Relaxed surfaces of La3B2N5 (P21/c)

Miller indices refer to the conventional cell with roughly a = 9.7 Å, b = 14.8 Å, c = 7.6 Å, beta = 90.0°. A slab's termination, or an adsorbate's site, needn't be the most stable one. Unless it was free, the lattice is the bulk crystal's, which may come from another functional.

A (010) slab (16 B, 24 La and 40 N atoms), relaxed in r2SCAN:
80
Lattice="7.6458 0 0 0.005 9.688 0 0 0 30.3834" pbc="T T F"
La 3.427 2.969 7.909
B 1.059 0.616 8.085
N 0.837 8.994 8.052
N 1.375 1.809 8.616
N 4.758 4.77 8.895
La 0.887 6.697 9.021
N 4.54 1.511 9.151
B 3.547 5.462 9.307
B 5.964 5.453 9.33
N 6.034 6.952 9.441
N 3.457 6.912 9.566
La 6.508 0.052 9.74
N 2.436 4.622 9.669
La 2.845 9.588 9.93
N 7.012 4.752 10.005
B 4.763 7.459 9.952
La 0.918 3.214 10.839
La 4.983 3.134 10.965
N 4.796 8.43 11.052
N 0.991 8.039 11.184
N 6.693 1.52 11.643
N 2.832 1.301 11.939
La 6.676 6.562 11.96
La 2.773 6.608 12.065
B 2.838 2.239 13.026
N 5.055 5.091 13.048
La 0.869 0.073 13.057
N 0.684 5.132 13.078
La 4.775 0.131 13.152
N 1.563 2.804 13.519
N 4.144 2.779 13.514
B 1.669 4.275 13.617
B 4.061 4.254 13.606
N 2.882 8.177 13.887
N 6.623 7.934 13.99
La 6.719 2.939 14.349
N 2.873 4.893 14.251
N 6.722 0.576 14.944
La 0.925 6.541 15.211
La 4.748 6.541 15.172
B 2.857 8.822 15.221
B 6.68 8.822 15.162
N 2.899 0.576 15.44
La 2.897 2.939 16.034
N 6.696 4.893 16.133
N 2.8 7.934 16.393
N 6.705 8.177 16.496
B 0.238 4.254 16.777
B 5.492 4.275 16.766
N 0.321 2.779 16.869
N 5.386 2.804 16.865
La 0.953 0.131 17.231
La 4.692 0.073 17.326
N 1.232 5.091 17.335
N 4.507 5.132 17.305
B 6.661 2.239 17.357
La 6.596 6.608 18.319
N 6.654 1.301 18.445
La 2.853 6.562 18.423
N 2.871 1.52 18.741
N 4.814 8.039 19.199
N 0.973 8.43 19.331
La 1.16 3.134 19.419
La 4.741 3.214 19.544
N 3.189 4.752 20.379
B 0.94 7.459 20.432
La 6.667 9.588 20.453
La 2.685 0.052 20.643
N 6.259 4.622 20.714
N 7.279 6.912 20.817
N 2.211 6.952 20.942
B 2.141 5.453 21.053
B 7.369 5.462 21.077
N 0.717 1.511 21.233
La 4.71 6.697 21.362
N 0.935 4.77 21.489
N 5.198 1.809 21.767
B 4.882 0.616 22.298
N 4.66 8.994 22.331
La 7.249 2.969 22.474

A (010) slab with O added as an adsorbate (16 B, 24 La, 40 N and 1 O atoms), relaxed in r2SCAN with the first 60 atoms held:
81
Lattice="7.6458 0 0 0.005 9.688 0 0 0 30.3834" pbc="T T F"
La 3.427 2.969 6.659
B 1.059 0.616 6.835
N 0.837 8.994 6.802
N 1.375 1.809 7.366
N 4.758 4.77 7.645
La 0.887 6.697 7.771
N 4.54 1.511 7.901
B 3.547 5.462 8.057
B 5.964 5.453 8.08
N 6.034 6.952 8.191
N 3.457 6.912 8.316
N 2.436 4.622 8.419
La 6.508 0.052 8.49
B 4.763 7.459 8.702
La 2.845 9.588 8.68
N 7.012 4.752 8.755
La 0.918 3.214 9.589
La 4.983 3.134 9.715
N 4.796 8.43 9.802
N 0.991 8.039 9.934
N 6.693 1.52 10.393
N 2.832 1.301 10.689
La 6.676 6.562 10.71
La 2.773 6.608 10.815
La 0.869 0.073 11.807
B 2.838 2.239 11.776
N 0.684 5.132 11.828
N 5.055 5.091 11.798
La 4.775 0.131 11.902
N 1.563 2.804 12.269
N 4.144 2.779 12.264
B 1.669 4.275 12.367
B 4.061 4.254 12.356
N 2.882 8.177 12.637
N 6.623 7.934 12.74
N 2.873 4.893 13.001
La 6.719 2.939 13.099
N 6.722 0.576 13.694
La 4.748 6.541 13.922
B 6.68 8.822 13.912
La 0.925 6.541 13.961
B 2.857 8.822 13.971
N 2.899 0.576 14.19
La 2.897 2.939 14.784
N 6.696 4.893 14.883
N 2.8 7.934 15.143
N 6.705 8.177 15.246
B 0.238 4.254 15.527
B 5.492 4.275 15.516
N 0.321 2.779 15.619
N 5.386 2.804 15.615
La 0.953 0.131 15.981
La 4.692 0.073 16.076
B 6.661 2.239 16.107
N 1.232 5.091 16.085
N 4.507 5.132 16.055
La 6.596 6.608 17.069
N 6.654 1.301 17.195
La 2.853 6.562 17.173
N 2.871 1.52 17.491
N 4.81 8.039 17.97
La 1.16 3.139 18.147
N 0.969 8.416 18.089
La 4.735 3.197 18.306
N 3.155 4.722 19.112
B 0.931 7.436 19.183
La 6.661 9.554 19.229
La 2.673 0.014 19.417
N 6.2 4.619 19.573
N 7.27 6.89 19.557
N 2.199 6.924 19.691
N 0.781 1.598 19.841
B 2.118 5.427 19.8
B 7.341 5.45 19.86
La 4.687 6.681 20.125
N 0.911 4.754 20.256
N 5.208 1.81 20.534
O 0.589 0.705 20.97
B 4.874 0.615 21.055
N 4.631 9 21.069
La 7.214 2.975 21.259

A (010) slab with O added as an adsorbate (16 B, 24 La, 40 N and 1 O atoms), relaxed in r2SCAN with the first 60 atoms held:
81
Lattice="7.6458 0 0 0.005 9.688 0 0 0 30.3834" pbc="T T F"
La 3.427 2.969 6.659
B 1.059 0.616 6.835
N 0.837 8.994 6.802
N 1.375 1.809 7.366
N 4.758 4.77 7.645
La 0.887 6.697 7.771
N 4.54 1.511 7.901
B 3.547 5.462 8.057
B 5.964 5.453 8.08
N 6.034 6.952 8.191
N 3.457 6.912 8.316
N 2.436 4.622 8.419
La 6.508 0.052 8.49
B 4.763 7.459 8.702
La 2.845 9.588 8.68
N 7.012 4.752 8.755
La 0.918 3.214 9.589
La 4.983 3.134 9.715
N 4.796 8.43 9.802
N 0.991 8.039 9.934
N 6.693 1.52 10.393
N 2.832 1.301 10.689
La 6.676 6.562 10.71
La 2.773 6.608 10.815
La 0.869 0.073 11.807
B 2.838 2.239 11.776
N 0.684 5.132 11.828
N 5.055 5.091 11.798
La 4.775 0.131 11.902
N 1.563 2.804 12.269
N 4.144 2.779 12.264
B 1.669 4.275 12.367
B 4.061 4.254 12.356
N 2.882 8.177 12.637
N 6.623 7.934 12.74
N 2.873 4.893 13.001
La 6.719 2.939 13.099
N 6.722 0.576 13.694
La 4.748 6.541 13.922
B 6.68 8.822 13.912
La 0.925 6.541 13.961
B 2.857 8.822 13.971
N 2.899 0.576 14.19
La 2.897 2.939 14.784
N 6.696 4.893 14.883
N 2.8 7.934 15.143
N 6.705 8.177 15.246
B 0.238 4.254 15.527
B 5.492 4.275 15.516
N 0.321 2.779 15.619
N 5.386 2.804 15.615
La 0.953 0.131 15.981
La 4.692 0.073 16.076
B 6.661 2.239 16.107
N 1.232 5.091 16.085
N 4.507 5.132 16.055
La 6.596 6.608 17.069
N 6.654 1.301 17.195
La 2.853 6.562 17.173
N 2.871 1.52 17.491
N 4.822 7.992 17.99
N 0.955 8.372 18.053
La 1.133 3.107 18.19
La 4.723 3.154 18.285
N 3.24 4.774 19.144
B 0.937 7.43 19.172
La 6.684 9.575 19.228
La 2.703 0.08 19.444
N 6.218 4.565 19.625
N 7.281 6.859 19.572
N 2.221 6.957 19.71
B 2.164 5.458 19.803
B 7.37 5.411 19.872
N 0.707 1.506 20.001
La 4.733 6.636 20.069
N 4.826 1.311 20.176
N 0.971 4.749 20.217
N 4.774 9.494 20.938
La 7.34 2.956 21.366
B 5.13 1.033 21.585
O 5.72 1.652 22.579

A (010) slab with O added as an adsorbate (16 B, 24 La, 40 N and 1 O atoms), relaxed in r2SCAN with the first 60 atoms held:
81
Lattice="7.6458 0 0 0.005 9.688 0 0 0 30.3834" pbc="T T F"
La 3.427 2.969 6.659
B 1.059 0.616 6.835
N 0.837 8.994 6.802
N 1.375 1.809 7.366
N 4.758 4.77 7.645
La 0.887 6.697 7.771
N 4.54 1.511 7.901
B 3.547 5.462 8.057
B 5.964 5.453 8.08
N 6.034 6.952 8.191
N 3.457 6.912 8.316
N 2.436 4.622 8.419
La 6.508 0.052 8.49
B 4.763 7.459 8.702
La 2.845 9.588 8.68
N 7.012 4.752 8.755
La 0.918 3.214 9.589
La 4.983 3.134 9.715
N 4.796 8.43 9.802
N 0.991 8.039 9.934
N 6.693 1.52 10.393
N 2.832 1.301 10.689
La 6.676 6.562 10.71
La 2.773 6.608 10.815
La 0.869 0.073 11.807
B 2.838 2.239 11.776
N 0.684 5.132 11.828
N 5.055 5.091 11.798
La 4.775 0.131 11.902
N 1.563 2.804 12.269
N 4.144 2.779 12.264
B 1.669 4.275 12.367
B 4.061 4.254 12.356
N 2.882 8.177 12.637
N 6.623 7.934 12.74
N 2.873 4.893 13.001
La 6.719 2.939 13.099
N 6.722 0.576 13.694
La 4.748 6.541 13.922
B 6.68 8.822 13.912
La 0.925 6.541 13.961
B 2.857 8.822 13.971
N 2.899 0.576 14.19
La 2.897 2.939 14.784
N 6.696 4.893 14.883
N 2.8 7.934 15.143
N 6.705 8.177 15.246
B 0.238 4.254 15.527
B 5.492 4.275 15.516
N 0.321 2.779 15.619
N 5.386 2.804 15.615
La 0.953 0.131 15.981
La 4.692 0.073 16.076
B 6.661 2.239 16.107
N 1.232 5.091 16.085
N 4.507 5.132 16.055
La 6.596 6.608 17.069
N 6.654 1.301 17.195
La 2.853 6.562 17.173
N 2.871 1.52 17.491
N 4.859 8.032 17.936
N 1.001 8.416 18.051
La 1.105 3.131 18.157
La 4.706 3.216 18.253
N 3.074 4.727 19.09
B 0.975 7.497 19.187
La 6.672 9.556 19.177
N 6.234 4.623 19.417
La 2.699 0.17 19.451
N 7.384 6.836 19.56
B 7.386 5.39 19.823
N 2.294 7.336 19.775
N 0.663 1.485 19.99
B 2.164 5.129 20.084
La 4.74 6.71 20.133
N 0.86 4.578 20.299
N 5.067 1.792 20.447
O 2.42 6.356 20.876
B 4.918 0.594 21.044
N 4.83 8.965 21.13
La 7.139 2.888 21.237

A (010) slab with O added as an adsorbate (16 B, 24 La, 40 N and 1 O atoms), relaxed in r2SCAN with the first 60 atoms held:
81
Lattice="7.6458 0 0 0.005 9.688 0 0 0 30.3834" pbc="T T F"
La 3.427 2.969 6.659
B 1.059 0.616 6.835
N 0.837 8.994 6.802
N 1.375 1.809 7.366
N 4.758 4.77 7.645
La 0.887 6.697 7.771
N 4.54 1.511 7.901
B 3.547 5.462 8.057
B 5.964 5.453 8.08
N 6.034 6.952 8.191
N 3.457 6.912 8.316
N 2.436 4.622 8.419
La 6.508 0.052 8.49
B 4.763 7.459 8.702
La 2.845 9.588 8.68
N 7.012 4.752 8.755
La 0.918 3.214 9.589
La 4.983 3.134 9.715
N 4.796 8.43 9.802
N 0.991 8.039 9.934
N 6.693 1.52 10.393
N 2.832 1.301 10.689
La 6.676 6.562 10.71
La 2.773 6.608 10.815
La 0.869 0.073 11.807
B 2.838 2.239 11.776
N 0.684 5.132 11.828
N 5.055 5.091 11.798
La 4.775 0.131 11.902
N 1.563 2.804 12.269
N 4.144 2.779 12.264
B 1.669 4.275 12.367
B 4.061 4.254 12.356
N 2.882 8.177 12.637
N 6.623 7.934 12.74
N 2.873 4.893 13.001
La 6.719 2.939 13.099
N 6.722 0.576 13.694
La 4.748 6.541 13.922
B 6.68 8.822 13.912
La 0.925 6.541 13.961
B 2.857 8.822 13.971
N 2.899 0.576 14.19
La 2.897 2.939 14.784
N 6.696 4.893 14.883
N 2.8 7.934 15.143
N 6.705 8.177 15.246
B 0.238 4.254 15.527
B 5.492 4.275 15.516
N 0.321 2.779 15.619
N 5.386 2.804 15.615
La 0.953 0.131 15.981
La 4.692 0.073 16.076
B 6.661 2.239 16.107
N 1.232 5.091 16.085
N 4.507 5.132 16.055
La 6.596 6.608 17.069
N 6.654 1.301 17.195
La 2.853 6.562 17.173
N 2.871 1.52 17.491
N 4.792 8.01 17.955
N 0.981 8.451 18.062
La 1.208 3.148 18.221
La 4.803 3.179 18.312
B 0.931 7.499 19.162
La 6.677 9.609 19.21
La 2.681 0.123 19.413
N 6.259 4.677 19.429
N 3.137 4.786 19.383
N 7.268 6.973 19.573
N 2.199 6.978 19.678
O 3.051 3.398 19.781
B 7.333 5.521 19.865
N 0.703 1.481 19.986
B 2.045 5.545 19.952
La 4.73 6.79 20.143
N 0.866 4.861 20.39
N 5.351 1.758 20.569
B 4.925 0.605 21.096
N 4.609 9.003 21.13
La 7.319 2.945 21.279

A (010) slab (16 B, 24 La and 40 N atoms), relaxed in r2SCAN with the first 60 atoms held:
80
Lattice="7.6458 0 0 0.005 9.688 0 0 0 30.3834" pbc="T T F"
La 3.427 2.969 6.659
B 1.059 0.616 6.835
N 0.837 8.994 6.802
N 1.375 1.809 7.366
N 4.758 4.77 7.645
La 0.887 6.697 7.771
N 4.54 1.511 7.901
B 3.547 5.462 8.057
B 5.964 5.453 8.08
N 6.034 6.952 8.191
N 3.457 6.912 8.316
N 2.436 4.622 8.419
La 6.508 0.052 8.49
B 4.763 7.459 8.702
La 2.845 9.588 8.68
N 7.012 4.752 8.755
La 0.918 3.214 9.589
La 4.983 3.134 9.715
N 4.796 8.43 9.802
N 0.991 8.039 9.934
N 6.693 1.52 10.393
N 2.832 1.301 10.689
La 6.676 6.562 10.71
La 2.773 6.608 10.815
La 0.869 0.073 11.807
B 2.838 2.239 11.776
N 0.684 5.132 11.828
N 5.055 5.091 11.798
La 4.775 0.131 11.902
N 1.563 2.804 12.269
N 4.144 2.779 12.264
B 1.669 4.275 12.367
B 4.061 4.254 12.356
N 2.882 8.177 12.637
N 6.623 7.934 12.74
N 2.873 4.893 13.001
La 6.719 2.939 13.099
N 6.722 0.576 13.694
La 4.748 6.541 13.922
B 6.68 8.822 13.912
La 0.925 6.541 13.961
B 2.857 8.822 13.971
N 2.899 0.576 14.19
La 2.897 2.939 14.784
N 6.696 4.893 14.883
N 2.8 7.934 15.143
N 6.705 8.177 15.246
B 0.238 4.254 15.527
B 5.492 4.275 15.516
N 0.321 2.779 15.619
N 5.386 2.804 15.615
La 0.953 0.131 15.981
La 4.692 0.073 16.076
B 6.661 2.239 16.107
N 1.232 5.091 16.085
N 4.507 5.132 16.055
La 6.596 6.608 17.069
N 6.654 1.301 17.195
La 2.853 6.562 17.173
N 2.871 1.52 17.491
N 4.819 7.988 17.991
N 0.987 8.392 18.069
La 1.139 3.128 18.185
La 4.723 3.154 18.275
N 3.222 4.762 19.15
B 0.953 7.442 19.183
La 6.684 9.57 19.216
La 2.714 0.127 19.447
N 6.211 4.599 19.551
N 7.287 6.878 19.569
N 2.224 6.947 19.723
B 2.148 5.445 19.815
B 7.366 5.429 19.852
N 0.697 1.523 19.985
La 4.721 6.626 20.055
N 4.951 1.41 20.217
N 0.944 4.743 20.217
N 4.789 9.609 20.918
La 7.185 2.909 21.258
B 5.188 1.02 21.689

A (010) slab with S added as an adsorbate (16 B, 24 La, 40 N and 1 S atoms), relaxed in r2SCAN with the first 60 atoms held:
81
Lattice="7.6458 0 0 0.005 9.688 0 0 0 30.3834" pbc="T T F"
La 3.427 2.969 6.659
B 1.059 0.616 6.835
N 0.837 8.994 6.802
N 1.375 1.809 7.366
N 4.758 4.77 7.645
La 0.887 6.697 7.771
N 4.54 1.511 7.901
B 3.547 5.462 8.057
B 5.964 5.453 8.08
N 6.034 6.952 8.191
N 3.457 6.912 8.316
N 2.436 4.622 8.419
La 6.508 0.052 8.49
B 4.763 7.459 8.702
La 2.845 9.588 8.68
N 7.012 4.752 8.755
La 0.918 3.214 9.589
La 4.983 3.134 9.715
N 4.796 8.43 9.802
N 0.991 8.039 9.934
N 6.693 1.52 10.393
N 2.832 1.301 10.689
La 6.676 6.562 10.71
La 2.773 6.608 10.815
La 0.869 0.073 11.807
B 2.838 2.239 11.776
N 0.684 5.132 11.828
N 5.055 5.091 11.798
La 4.775 0.131 11.902
N 1.563 2.804 12.269
N 4.144 2.779 12.264
B 1.669 4.275 12.367
B 4.061 4.254 12.356
N 2.882 8.177 12.637
N 6.623 7.934 12.74
N 2.873 4.893 13.001
La 6.719 2.939 13.099
N 6.722 0.576 13.694
La 4.748 6.541 13.922
B 6.68 8.822 13.912
La 0.925 6.541 13.961
B 2.857 8.822 13.971
N 2.899 0.576 14.19
La 2.897 2.939 14.784
N 6.696 4.893 14.883
N 2.8 7.934 15.143
N 6.705 8.177 15.246
B 0.238 4.254 15.527
B 5.492 4.275 15.516
N 0.321 2.779 15.619
N 5.386 2.804 15.615
La 0.953 0.131 15.981
La 4.692 0.073 16.076
B 6.661 2.239 16.107
N 1.232 5.091 16.085
N 4.507 5.132 16.055
La 6.596 6.608 17.069
N 6.654 1.301 17.195
La 2.853 6.562 17.173
N 2.871 1.52 17.491
N 4.794 8.06 17.969
N 0.979 8.421 18.078
La 1.153 3.111 18.187
La 4.72 3.201 18.286
N 3.136 4.704 19.109
B 0.936 7.449 19.175
La 6.659 9.539 19.237
La 2.756 9.668 19.374
N 6.177 4.655 19.533
N 7.267 6.909 19.539
N 2.198 6.917 19.678
B 2.105 5.425 19.788
B 7.328 5.475 19.827
N 0.777 1.576 19.991
La 4.675 6.684 20.134
N 0.885 4.765 20.232
N 5.185 1.817 20.516
B 4.885 0.617 21.05
N 4.671 8.994 21.04
La 7.112 3.089 21.289
S 0.773 0.58 21.448

A (010) slab (16 B, 24 La and 40 N atoms), relaxed in HSE06+D4 with the first 60 atoms held:
80
Lattice="7.6458 0 0 0.005 9.688 0 0 0 30.3834" pbc="T T F"
La 3.427 2.969 6.659
B 1.059 0.616 6.835
N 0.837 8.994 6.802
N 1.375 1.809 7.366
N 4.758 4.77 7.645
La 0.887 6.697 7.771
N 4.54 1.511 7.901
B 3.547 5.462 8.057
B 5.964 5.453 8.08
N 6.034 6.952 8.191
N 3.457 6.912 8.316
N 2.436 4.622 8.419
La 6.508 0.052 8.49
B 4.763 7.459 8.702
La 2.845 9.588 8.68
N 7.012 4.752 8.755
La 0.918 3.214 9.589
La 4.983 3.134 9.715
N 4.796 8.43 9.802
N 0.991 8.039 9.934
N 6.693 1.52 10.393
N 2.832 1.301 10.689
La 6.676 6.562 10.71
La 2.773 6.608 10.815
La 0.869 0.073 11.807
B 2.838 2.239 11.776
N 0.684 5.132 11.828
N 5.055 5.091 11.798
La 4.775 0.131 11.902
N 1.563 2.804 12.269
N 4.144 2.779 12.264
B 1.669 4.275 12.367
B 4.061 4.254 12.356
N 2.882 8.177 12.637
N 6.623 7.934 12.74
N 2.873 4.893 13.001
La 6.719 2.939 13.099
N 6.722 0.576 13.694
La 4.748 6.541 13.922
B 6.68 8.822 13.912
La 0.925 6.541 13.961
B 2.857 8.822 13.971
N 2.899 0.576 14.19
La 2.897 2.939 14.784
N 6.696 4.893 14.883
N 2.8 7.934 15.143
N 6.705 8.177 15.246
B 0.238 4.254 15.527
B 5.492 4.275 15.516
N 0.321 2.779 15.619
N 5.386 2.804 15.615
La 0.953 0.131 15.981
La 4.692 0.073 16.076
B 6.661 2.239 16.107
N 1.232 5.091 16.085
N 4.507 5.132 16.055
La 6.596 6.608 17.069
N 6.654 1.301 17.195
La 2.853 6.562 17.173
N 2.871 1.52 17.491
N 4.815 8.021 17.922
La 1.172 3.143 18.121
N 0.979 8.445 18.057
La 4.741 3.229 18.252
N 3.192 4.763 19.08
B 0.944 7.468 19.146
La 6.677 9.598 19.165
La 2.669 0.067 19.351
N 6.262 4.645 19.385
N 7.284 6.925 19.525
N 2.211 6.953 19.649
B 2.142 5.459 19.75
B 7.372 5.474 19.759
N 0.719 1.52 19.931
La 4.708 6.714 20.044
N 0.932 4.774 20.162
N 5.216 1.829 20.458
B 4.882 0.634 20.966
N 4.656 9.017 20.99
La 7.256 2.988 21.139

A (010) slab with O added as an adsorbate (16 B, 24 La, 40 N and 1 O atoms), relaxed in HSE06+D4 with the first 60 atoms held:
81
Lattice="7.6458 0 0 0.005 9.688 0 0 0 30.3834" pbc="T T F"
La 3.427 2.969 6.659
B 1.059 0.616 6.835
N 0.837 8.994 6.802
N 1.375 1.809 7.366
N 4.758 4.77 7.645
La 0.887 6.697 7.771
N 4.54 1.511 7.901
B 3.547 5.462 8.057
B 5.964 5.453 8.08
N 6.034 6.952 8.191
N 3.457 6.912 8.316
N 2.436 4.622 8.419
La 6.508 0.052 8.49
B 4.763 7.459 8.702
La 2.845 9.588 8.68
N 7.012 4.752 8.755
La 0.918 3.214 9.589
La 4.983 3.134 9.715
N 4.796 8.43 9.802
N 0.991 8.039 9.934
N 6.693 1.52 10.393
N 2.832 1.301 10.689
La 6.676 6.562 10.71
La 2.773 6.608 10.815
La 0.869 0.073 11.807
B 2.838 2.239 11.776
N 0.684 5.132 11.828
N 5.055 5.091 11.798
La 4.775 0.131 11.902
N 1.563 2.804 12.269
N 4.144 2.779 12.264
B 1.669 4.275 12.367
B 4.061 4.254 12.356
N 2.882 8.177 12.637
N 6.623 7.934 12.74
N 2.873 4.893 13.001
La 6.719 2.939 13.099
N 6.722 0.576 13.694
La 4.748 6.541 13.922
B 6.68 8.822 13.912
La 0.925 6.541 13.961
B 2.857 8.822 13.971
N 2.899 0.576 14.19
La 2.897 2.939 14.784
N 6.696 4.893 14.883
N 2.8 7.934 15.143
N 6.705 8.177 15.246
B 0.238 4.254 15.527
B 5.492 4.275 15.516
N 0.321 2.779 15.619
N 5.386 2.804 15.615
La 0.953 0.131 15.981
La 4.692 0.073 16.076
B 6.661 2.239 16.107
N 1.232 5.091 16.085
N 4.507 5.132 16.055
La 6.596 6.608 17.069
N 6.654 1.301 17.195
La 2.853 6.562 17.173
N 2.871 1.52 17.491
N 4.824 7.977 17.965
N 0.963 8.386 18.029
La 1.142 3.111 18.139
La 4.722 3.162 18.239
N 3.253 4.789 19.102
B 0.943 7.439 19.138
La 6.692 9.582 19.189
La 2.697 0.098 19.402
N 6.229 4.582 19.538
N 7.287 6.87 19.529
N 2.224 6.959 19.666
B 7.377 5.422 19.8
B 2.169 5.464 19.751
N 0.704 1.514 19.952
La 4.734 6.639 20.008
N 4.826 1.309 20.085
N 0.973 4.753 20.138
N 4.773 9.531 20.859
La 7.341 2.979 21.273
B 5.121 1.072 21.495
O 5.705 1.709 22.478

A (010) slab with O added as an adsorbate (16 B, 24 La, 40 N and 1 O atoms), relaxed in HSE06+D4 with the first 60 atoms held:
81
Lattice="7.6458 0 0 0.005 9.688 0 0 0 30.3834" pbc="T T F"
La 3.427 2.969 6.659
B 1.059 0.616 6.835
N 0.837 8.994 6.802
N 1.375 1.809 7.366
N 4.758 4.77 7.645
La 0.887 6.697 7.771
N 4.54 1.511 7.901
B 3.547 5.462 8.057
B 5.964 5.453 8.08
N 6.034 6.952 8.191
N 3.457 6.912 8.316
N 2.436 4.622 8.419
La 6.508 0.052 8.49
B 4.763 7.459 8.702
La 2.845 9.588 8.68
N 7.012 4.752 8.755
La 0.918 3.214 9.589
La 4.983 3.134 9.715
N 4.796 8.43 9.802
N 0.991 8.039 9.934
N 6.693 1.52 10.393
N 2.832 1.301 10.689
La 6.676 6.562 10.71
La 2.773 6.608 10.815
La 0.869 0.073 11.807
B 2.838 2.239 11.776
N 0.684 5.132 11.828
N 5.055 5.091 11.798
La 4.775 0.131 11.902
N 1.563 2.804 12.269
N 4.144 2.779 12.264
B 1.669 4.275 12.367
B 4.061 4.254 12.356
N 2.882 8.177 12.637
N 6.623 7.934 12.74
N 2.873 4.893 13.001
La 6.719 2.939 13.099
N 6.722 0.576 13.694
La 4.748 6.541 13.922
B 6.68 8.822 13.912
La 0.925 6.541 13.961
B 2.857 8.822 13.971
N 2.899 0.576 14.19
La 2.897 2.939 14.784
N 6.696 4.893 14.883
N 2.8 7.934 15.143
N 6.705 8.177 15.246
B 0.238 4.254 15.527
B 5.492 4.275 15.516
N 0.321 2.779 15.619
N 5.386 2.804 15.615
La 0.953 0.131 15.981
La 4.692 0.073 16.076
B 6.661 2.239 16.107
N 1.232 5.091 16.085
N 4.507 5.132 16.055
La 6.596 6.608 17.069
N 6.654 1.301 17.195
La 2.853 6.562 17.173
N 2.871 1.52 17.491
N 4.812 8.02 17.941
La 1.17 3.148 18.105
N 0.974 8.431 18.062
La 4.732 3.214 18.258
N 3.157 4.737 19.062
B 0.935 7.448 19.147
La 6.67 9.568 19.189
La 2.655 0.035 19.373
N 6.203 4.647 19.481
N 7.274 6.907 19.517
N 2.199 6.928 19.647
B 2.118 5.436 19.745
N 0.772 1.608 19.78
B 7.342 5.465 19.79
La 4.685 6.702 20.059
N 0.906 4.76 20.178
N 5.224 1.835 20.462
O 0.582 0.74 20.913
B 4.874 0.642 20.968
N 4.625 9.031 20.98
La 7.218 2.996 21.172

A (010) slab with CO added as an adsorbate (16 B, 1 C, 24 La, 40 N and 1 O atoms), relaxed in r2SCAN with the first 42 atoms held:
82
Lattice="7.6458 0 0 0.005 9.688 0 0 0 30.3834" pbc="T T F"
La 3.427 2.969 6.659
B 1.059 0.616 6.835
N 0.837 8.994 6.802
N 1.375 1.809 7.366
N 4.758 4.77 7.645
La 0.887 6.697 7.771
N 4.54 1.511 7.901
B 3.547 5.462 8.057
B 5.964 5.453 8.08
N 6.034 6.952 8.191
N 3.457 6.912 8.316
N 2.436 4.622 8.419
La 6.508 0.052 8.49
B 4.763 7.459 8.702
La 2.845 9.588 8.68
N 7.012 4.752 8.755
La 0.918 3.214 9.589
La 4.983 3.134 9.715
N 4.796 8.43 9.802
N 0.991 8.039 9.934
N 6.693 1.52 10.393
N 2.832 1.301 10.689
La 6.676 6.562 10.71
La 2.773 6.608 10.815
La 0.869 0.073 11.807
B 2.838 2.239 11.776
N 0.684 5.132 11.828
N 5.055 5.091 11.798
La 4.775 0.131 11.902
N 1.563 2.804 12.269
N 4.144 2.779 12.264
B 1.669 4.275 12.367
B 4.061 4.254 12.356
N 2.882 8.177 12.637
N 6.623 7.934 12.74
N 2.873 4.893 13.001
La 6.719 2.939 13.099
N 6.722 0.576 13.694
La 4.748 6.541 13.922
B 6.68 8.822 13.912
La 0.925 6.541 13.961
B 2.857 8.822 13.971
N 2.897 0.576 14.184
La 2.898 2.935 14.801
N 6.701 4.897 14.883
N 2.803 7.935 15.143
N 6.702 8.178 15.246
B 0.238 4.26 15.535
B 5.497 4.275 15.514
N 0.326 2.785 15.63
N 5.396 2.804 15.614
La 0.958 0.133 15.977
La 4.699 0.09 16.057
B 6.669 2.245 16.117
N 1.224 5.095 16.108
N 4.51 5.131 16.052
La 6.591 6.611 17.074
N 6.668 1.313 17.213
La 2.858 6.558 17.169
N 2.885 1.582 17.437
N 4.819 8.096 17.956
N 0.975 8.429 18.059
La 1.167 3.147 18.161
La 4.726 3.22 18.283
N 3.117 4.709 19.11
B 0.94 7.47 19.166
La 6.638 9.534 19.183
La 2.772 9.68 19.366
N 6.16 4.725 19.474
N 7.27 6.956 19.558
N 2.201 6.936 19.671
B 2.091 5.439 19.788
B 7.318 5.51 19.815
N 0.771 1.558 20.027
N 0.865 4.786 20.225
La 4.673 6.685 20.154
N 5.21 1.811 20.498
B 4.922 0.614 21.043
N 4.773 8.981 21.03
C 1.319 1.113 21.189
La 7.089 3.126 21.343
O 0.884 1.541 22.338

A (010) slab with CO added as an adsorbate (16 B, 1 C, 24 La, 40 N and 1 O atoms), relaxed in r2SCAN with the first 42 atoms held:
82
Lattice="7.6458 0 0 0.005 9.688 0 0 0 30.3834" pbc="T T F"
La 3.427 2.969 6.659
B 1.059 0.616 6.835
N 0.837 8.994 6.802
N 1.375 1.809 7.366
N 4.758 4.77 7.645
La 0.887 6.697 7.771
N 4.54 1.511 7.901
B 3.547 5.462 8.057
B 5.964 5.453 8.08
N 6.034 6.952 8.191
N 3.457 6.912 8.316
N 2.436 4.622 8.419
La 6.508 0.052 8.49
B 4.763 7.459 8.702
La 2.845 9.588 8.68
N 7.012 4.752 8.755
La 0.918 3.214 9.589
La 4.983 3.134 9.715
N 4.796 8.43 9.802
N 0.991 8.039 9.934
N 6.693 1.52 10.393
N 2.832 1.301 10.689
La 6.676 6.562 10.71
La 2.773 6.608 10.815
La 0.869 0.073 11.807
B 2.838 2.239 11.776
N 0.684 5.132 11.828
N 5.055 5.091 11.798
La 4.775 0.131 11.902
N 1.563 2.804 12.269
N 4.144 2.779 12.264
B 1.669 4.275 12.367
B 4.061 4.254 12.356
N 2.882 8.177 12.637
N 6.623 7.934 12.74
N 2.873 4.893 13.001
La 6.719 2.939 13.099
N 6.722 0.576 13.694
La 4.748 6.541 13.922
B 6.68 8.822 13.912
La 0.925 6.541 13.961
B 2.857 8.822 13.971
N 2.898 0.577 14.189
La 2.895 2.938 14.785
N 6.696 4.893 14.883
N 2.8 7.935 15.143
N 6.703 8.177 15.246
B 0.238 4.255 15.529
B 5.492 4.274 15.515
N 0.322 2.78 15.62
N 5.386 2.803 15.615
La 0.953 0.131 15.982
La 4.694 0.071 16.075
B 6.662 2.24 16.107
N 1.231 5.092 16.089
N 4.506 5.131 16.053
La 6.596 6.607 17.072
N 6.655 1.303 17.197
La 2.858 6.565 17.171
N 2.865 1.517 17.489
N 4.817 8.044 17.949
N 0.968 8.426 18.081
La 1.153 3.129 18.17
La 4.74 3.206 18.288
N 3.191 4.756 19.125
B 0.939 7.459 19.183
La 6.663 9.581 19.205
La 2.687 0.048 19.396
N 6.27 4.614 19.45
N 7.281 6.907 19.574
N 2.214 6.957 19.691
B 2.145 5.463 19.789
B 7.372 5.456 19.827
N 0.713 1.509 19.989
La 4.711 6.682 20.127
N 0.947 4.771 20.239
N 5.165 1.785 20.498
B 4.87 0.595 21.044
N 4.663 8.972 21.087
La 7.235 2.958 21.237
C 2.172 3.701 22.383
O 3.194 4.173 22.496
